Relaxed surfaces of Hf3N4Li2 (P63/mmc)

Miller indices refer to the conventional cell with roughly a = 3.2 Å, c = 21.3 Å. A slab's termination, or an adsorbate's site, needn't be the most stable one. Unless it was free, the lattice is the bulk crystal's, which may come from another functional.

A (0001) slab (6 Hf, 4 Li and 8 N atoms), relaxed in RPBE:
18
Lattice="3.2402 0 0 -1.6201 2.8061 0 0 0 35.4952" pbc="T T F"
Li 1.62 0.935 7.427
N 0 1.871 8.402
Hf 0 0 9.593
N 1.62 0.935 10.882
Hf 0 1.871 12.291
N 1.62 0.935 13.697
Hf 0 0 14.954
N 0 1.871 16.193
Li 1.62 0.935 17.066
Li 0 1.871 18.429
N 1.62 0.935 19.303
Hf 0 0 20.541
N 0 1.871 21.798
Hf 1.62 0.935 23.204
N 0 1.871 24.614
Hf 0 0 25.902
N 1.62 0.935 27.093
Li 0 1.871 28.068

A (0001) slab with CO added as an adsorbate (1 C, 24 Hf, 16 Li, 32 N and 1 O atoms), relaxed in RPBE with the first 36 atoms held:
74
Lattice="6.4803 0 0 -3.2402 5.6121 0 0 0 35.4952" pbc="T T F"
Li 1.62 0.935 6.177
Li 4.86 0.935 6.177
Li 0 3.741 6.177
Li 3.24 3.741 6.177
N 0 1.871 7.152
N 3.24 1.871 7.152
N -1.62 4.677 7.152
N 1.62 4.677 7.152
Hf 0 0 8.343
Hf 3.24 0 8.343
Hf -1.62 2.806 8.343
Hf 1.62 2.806 8.343
N 1.62 0.935 9.632
N 4.86 0.935 9.632
N 0 3.741 9.632
N 3.24 3.741 9.632
Hf 0 1.871 11.041
Hf 3.24 1.871 11.041
Hf -1.62 4.677 11.041
Hf 1.62 4.677 11.041
N 1.62 0.935 12.447
N 4.86 0.935 12.447
N 0 3.741 12.447
N 3.24 3.741 12.447
Hf 0 0 13.704
Hf 3.24 0 13.704
Hf -1.62 2.806 13.704
Hf 1.62 2.806 13.704
N 0 1.871 14.943
N 3.24 1.871 14.943
N -1.62 4.677 14.943
N 1.62 4.677 14.943
Li 1.62 0.935 15.816
Li 4.86 0.935 15.816
Li 0 3.741 15.816
Li 3.24 3.741 15.816
Li 0 1.871 17.179
Li 3.241 1.871 17.179
Li -1.62 4.676 17.179
Li 1.62 4.677 17.179
N 1.621 0.935 18.054
N 4.861 0.935 18.055
N 0.001 3.741 18.055
N 3.24 3.741 18.055
Hf 0 0 19.292
Hf 3.241 0 19.293
Hf -1.62 2.806 19.294
Hf 1.62 2.806 19.292
N 0.001 1.87 20.55
N 3.24 1.87 20.55
N -1.62 4.677 20.55
N 1.621 4.676 20.549
Hf 1.621 0.935 21.956
Hf 4.861 0.934 21.956
Hf 0.001 3.741 21.956
Hf 3.24 3.741 21.956
N 0.003 1.869 23.368
N 3.238 1.869 23.368
N -1.619 4.679 23.368
N 1.621 4.676 23.37
Hf -1.619 2.806 24.641
Hf 1.621 2.81 24.66
Hf 0.005 5.609 24.663
Hf 3.237 5.609 24.66
N 4.861 0.94 25.839
N -0.004 3.738 25.838
N 3.246 3.738 25.838
N 1.621 0.935 25.857
Li -0.003 1.873 26.797
Li 3.245 1.874 26.797
Li -1.62 4.67 26.798
Li 1.623 4.675 26.904
C 1.637 4.661 29.128
O 1.646 4.652 30.287
